Relaxed surfaces of LaCo2As2 (I4/mmm)

Miller indices refer to the conventional cell with roughly a = 4.0 Å, c = 10.3 Å. A slab's termination, or an adsorbate's site, needn't be the most stable one. Unless it was free, the lattice is the bulk crystal's, which may come from another functional.

A (001) slab (4 As, 4 Co and 2 La atoms, net moment 3.2 μB), relaxed in RPBE with the first 6 atoms held:
10
Lattice="4.089 0 0 0 4.089 0 0 0 24.8525" pbc="T T F"
La 0 0 6.981
As 2.044 2.044 7.976
Co 2.044 0 9.247
Co 0 2.044 9.247
As 0 0 10.428
La 2.044 2.044 11.925
As 0 0 13.516
Co 2.044 0 14.674
Co 0 2.044 14.674
As 2.044 2.044 15.83

A (001) slab (4 As, 4 Co and 2 La atoms, net moment 3.2 μB), relaxed in RPBE with the first 6 atoms held:
10
Lattice="4.089 0 0 0 4.089 0 0 0 24.8525" pbc="T T F"
As 2.044 2.044 6.606
Co 2.044 0 7.765
Co 0 2.044 7.765
As 0 0 8.93
La 2.044 2.044 10.428
As 0 0 11.925
Co 2.044 0 13.12
Co 0 2.044 13.12
As 2.044 2.044 14.389
La 0 0 15.379

A (001) slab with H added as an adsorbate (8 As, 8 Co, 1 H and 4 La atoms, net moment 5.7 μB), relaxed in RPBE with the first 12 atoms held:
21
Lattice="4.089 4.089 0 -4.089 4.089 0 0 0 24.8525" pbc="T T F"
As -2.044 2.044 6.606
As 2.044 2.044 6.606
Co 0 2.044 7.765
Co -2.044 4.089 7.765
Co 2.044 4.089 7.765
Co 0 6.133 7.765
As 0 0 8.93
As 0 4.089 8.93
La -2.044 2.044 10.428
La 2.044 2.044 10.428
As 0 0 11.925
As 0 4.089 11.925
Co -2.044 4.089 13.037
Co 0 2.044 13.101
Co 0 6.133 13.101
Co 2.044 4.089 13.154
As -2.044 2.119 14.364
As -2.044 6.059 14.364
La 0.123 4.089 15.469
La 3.966 4.089 15.469
H 2.045 4.09 16.939

A (001) slab with N added as an adsorbate (8 As, 8 Co, 4 La and 1 N atoms, net moment 5.6 μB), relaxed in RPBE with the first 12 atoms held:
21
Lattice="4.089 4.089 0 -4.089 4.089 0 0 0 24.8525" pbc="T T F"
As -2.044 2.044 6.606
As 2.044 2.044 6.606
Co 0 2.044 7.765
Co -2.044 4.089 7.765
Co 2.044 4.089 7.765
Co 0 6.133 7.765
As 0 0 8.93
As 0 4.089 8.93
La -2.044 2.044 10.428
La 2.044 2.044 10.428
As 0 0 11.925
As 0 4.089 11.925
Co -0.024 2.038 13.121
Co -2.044 4.059 13.071
Co 2.044 4.123 13.143
Co 0.024 6.127 13.121
As 2.044 2.07 14.229
As -2.044 2.053 14.445
La -3.965 4.195 15.522
La -0.124 4.195 15.522
N -2.044 5.677 16.09

A (001) slab with N added as an adsorbate (8 As, 8 Co, 4 La and 1 N atoms, net moment 5.5 μB), relaxed in RPBE with the first 12 atoms held:
21
Lattice="4.089 4.089 0 -4.089 4.089 0 0 0 24.8525" pbc="T T F"
As -2.044 2.044 6.606
As 2.044 2.044 6.606
Co 0 2.044 7.765
Co -2.044 4.089 7.765
Co 2.044 4.089 7.765
Co 0 6.133 7.765
As 0 0 8.93
As 0 4.089 8.93
La -2.044 2.044 10.428
La 2.044 2.044 10.428
As 0 0 11.925
As 0 4.089 11.925
Co -0.027 2.044 13.096
Co -2.045 4.062 13.096
Co 2.038 4.117 13.132
Co 0.028 6.127 13.132
As 2.059 2.059 14.231
As -2.042 2.047 14.447
La 0.116 0.116 15.532
La -0.013 4.076 15.493
N 1.827 1.827 16.095

A (001) slab with N added as an adsorbate (8 As, 8 Co, 4 La and 1 N atoms, net moment 5.5 μB), relaxed in RPBE with the first 12 atoms held:
21
Lattice="4.089 4.089 0 -4.089 4.089 0 0 0 24.8525" pbc="T T F"
As -2.044 2.044 6.606
As 2.044 2.044 6.606
Co 0 2.044 7.765
Co -2.044 4.089 7.765
Co 2.044 4.089 7.765
Co 0 6.133 7.765
As 0 0 8.93
As 0 4.089 8.93
La -2.044 2.044 10.428
La 2.044 2.044 10.428
As 0 0 11.925
As 0 4.089 11.925
Co 0.024 2.044 13.116
Co -2.044 4.113 13.116
Co 2.044 4.065 13.116
Co -0.024 6.133 13.116
As -2.044 2.044 14.236
As 2.044 2.044 14.451
La 0 0 15.507
La 0 4.089 15.507
N -2.044 2.044 16.11
